Relaxed structures from a DFT study of SiHCl3 adsorbed on a free monolayer of MoS2, with one top S in 16 missing

They can include metastable forms and reference structures, such as a clean host or a free molecule. Learned potentials proposed many of the starting structures, and made any amorphous part.

A slab (Cl3HMo16S31Si), relaxed in r2SCAN+rVV10 with the first atom held:
52
Lattice="12.6927 0 0 -6.3464 10.9922 0 0 0 24" pbc="T T F"
S 1.587 0.916 5.052
S 6.329 9.176 5.001
S 4.748 0.934 5.105
S 7.913 0.932 5.106
S 11.073 0.914 5.055
S -0.016 3.678 5.08
S 3.167 3.674 5.095
S 6.329 3.675 5.104
S 9.494 3.673 5.094
S -1.604 6.429 5.08
S 1.572 6.429 5.082
S 4.765 6.422 5.055
S 7.893 6.422 5.052
S -3.195 9.198 5.052
S -0.015 9.187 5.096
S 3.163 9.198 5.057
Mo -0.017 1.816 6.608
Mo 3.151 1.836 6.648
Mo 9.509 1.836 6.649
Mo -1.607 4.593 6.636
Mo 1.575 4.593 6.638
Mo 4.751 4.606 6.649
Mo 7.91 4.605 6.646
Mo -0.017 7.349 6.638
Mo -3.218 7.358 6.609
Mo 3.184 7.359 6.612
Mo 6.33 7.399 6.569
Mo -4.824 10.065 6.567
Mo -1.614 10.093 6.648
Mo 4.793 10.063 6.571
Mo 6.33 1.847 6.664
Mo 1.583 10.092 6.651
S 1.522 0.858 8.162
S 4.733 0.925 8.213
S 7.928 0.926 8.214
S 11.138 0.859 8.166
S -0.017 3.656 8.176
S 3.153 3.681 8.202
S 6.331 3.693 8.213
S 9.507 3.683 8.201
S -1.624 6.439 8.177
S 1.589 6.439 8.178
S 4.785 6.505 8.166
S 7.875 6.503 8.162
S -3.277 9.172 8.157
S -0.017 9.171 8.204
S 3.245 9.171 8.168
Cl 6.555 9.167 10.614
Cl -3.398 7.493 11.482
Cl -3.383 10.813 11.488
Si -4.509 9.157 11.831
H -4.956 9.156 13.227

A slab (Cl3HMo16S31Si), relaxed in r2SCAN+rVV10 with the first atom held:
52
Lattice="12.6927 0 0 -6.3464 10.9922 0 0 0 24" pbc="T T F"
S 1.587 0.916 5.052
S 11.073 0.919 5.05
S 6.331 9.179 4.999
S 4.747 0.936 5.104
S 7.912 0.937 5.103
S -0.016 3.681 5.078
S 3.167 3.676 5.093
S 6.331 3.678 5.104
S 9.493 3.678 5.093
S -1.605 6.432 5.08
S 1.571 6.431 5.078
S 4.768 6.424 5.052
S 7.895 6.425 5.054
S -3.196 9.2 5.055
S -0.017 9.19 5.094
S 3.162 9.201 5.051
Mo -0.016 1.819 6.606
Mo 3.151 1.839 6.646
Mo 9.509 1.839 6.646
Mo -1.607 4.596 6.636
Mo 1.575 4.596 6.635
Mo 4.75 4.608 6.646
Mo 7.91 4.609 6.648
Mo -3.217 7.362 6.611
Mo -0.016 7.352 6.637
Mo 3.185 7.361 6.606
Mo 6.331 7.403 6.568
Mo -4.825 10.066 6.569
Mo -1.615 10.095 6.649
Mo 1.581 10.096 6.647
Mo 4.793 10.068 6.565
Mo 6.33 1.85 6.663
S 1.523 0.862 8.163
S 4.732 0.929 8.212
S 7.928 0.929 8.212
S 11.138 0.862 8.16
S -0.016 3.658 8.174
S 3.153 3.684 8.199
S 6.33 3.695 8.212
S 9.508 3.684 8.2
S -1.622 6.442 8.176
S 1.592 6.442 8.175
S 4.784 6.507 8.163
S 7.876 6.508 8.165
S -3.278 9.175 8.166
S -0.016 9.175 8.202
S 3.245 9.174 8.155
Cl 6.193 9.241 10.588
H 3.693 7.913 11.103
Cl 3.367 10.752 11.471
Si 4.458 9.045 11.635
Cl 4.894 8.715 13.589

A slab (Cl3HMo16S31Si), relaxed in r2SCAN+rVV10 with the first atom held:
52
Lattice="12.6927 0 0 -6.3464 10.9922 0 0 0 24" pbc="T T F"
S 1.587 0.916 5.052
S 4.766 6.423 5.048
S 7.897 6.423 5.048
S 3.164 9.2 5.049
S 6.331 9.179 4.995
S 4.747 0.935 5.102
S 7.913 0.936 5.101
S 11.075 0.917 5.05
S -0.015 3.679 5.077
S 3.166 3.674 5.09
S 6.331 3.675 5.1
S 9.495 3.675 5.09
S -1.604 6.43 5.076
S 1.572 6.43 5.076
S -3.195 9.2 5.051
S -0.016 9.188 5.09
Mo -0.016 1.817 6.607
Mo 3.152 1.838 6.646
Mo 9.509 1.838 6.644
Mo -1.607 4.595 6.633
Mo 1.576 4.595 6.634
Mo 4.751 4.606 6.641
Mo 7.911 4.607 6.643
Mo -3.216 7.361 6.606
Mo -0.015 7.351 6.633
Mo 3.184 7.362 6.605
Mo 6.332 7.402 6.561
Mo -4.824 10.064 6.566
Mo -1.615 10.094 6.645
Mo 1.583 10.094 6.643
Mo 4.793 10.065 6.564
Mo 6.331 1.849 6.661
S 1.523 0.858 8.163
S 4.733 0.926 8.21
S 7.929 0.926 8.209
S 11.137 0.859 8.161
S -0.016 3.659 8.173
S 3.154 3.684 8.198
S 6.331 3.695 8.208
S 9.507 3.683 8.197
S -1.622 6.441 8.173
S 1.591 6.442 8.173
S 4.786 6.505 8.151
S 7.877 6.506 8.159
S -3.276 9.173 8.162
S -0.015 9.173 8.198
S 3.244 9.176 8.159
Cl 6.205 9.072 10.59
H 6.129 6.229 11.031
Cl 3.516 7.346 11.506
Si 5.542 7.441 11.613
Cl 6.106 7.599 13.556

A slab (Cl3HMo16S31Si), relaxed in r2SCAN+rVV10 with the first atom held:
52
Lattice="12.6927 0 0 -6.3464 10.9922 0 0 0 24" pbc="T T F"
S 1.587 0.916 5.052
S 6.329 9.176 4.998
S 4.747 0.934 5.108
S 7.911 0.934 5.108
S 11.071 0.916 5.053
S -0.018 3.679 5.08
S 3.166 3.674 5.096
S 6.329 3.675 5.108
S 9.491 3.674 5.096
S -1.606 6.429 5.08
S 1.57 6.429 5.08
S 4.765 6.421 5.053
S 7.893 6.42 5.053
S -3.196 9.198 5.053
S -0.018 9.188 5.096
S 3.16 9.199 5.053
Mo -0.018 1.816 6.607
Mo 3.15 1.837 6.65
Mo -1.609 4.593 6.637
Mo 1.574 4.593 6.637
Mo -0.018 7.349 6.637
Mo -3.219 7.36 6.609
Mo 3.183 7.36 6.608
Mo 6.329 7.4 6.567
Mo -4.826 10.064 6.567
Mo 1.581 10.093 6.65
Mo 4.79 10.064 6.567
Mo 6.329 1.848 6.668
Mo 9.507 1.837 6.65
Mo 4.749 4.606 6.65
Mo 7.908 4.606 6.65
Mo -1.617 10.093 6.65
S 1.52 0.858 8.163
S 4.73 0.925 8.216
S 7.928 0.925 8.216
S 11.137 0.857 8.164
S -0.018 3.656 8.175
S 3.151 3.682 8.202
S 6.329 3.694 8.216
S 9.506 3.682 8.203
S -1.625 6.439 8.176
S 1.589 6.44 8.176
S 4.782 6.507 8.164
S 7.875 6.507 8.165
S -3.28 9.171 8.164
S -0.018 9.171 8.203
S 3.244 9.171 8.164
H 6.303 9.166 9.622
Si 6.297 9.175 11.09
Cl 4.609 10.093 11.745
Cl 6.344 7.262 11.771
Cl -4.764 10.182 11.759
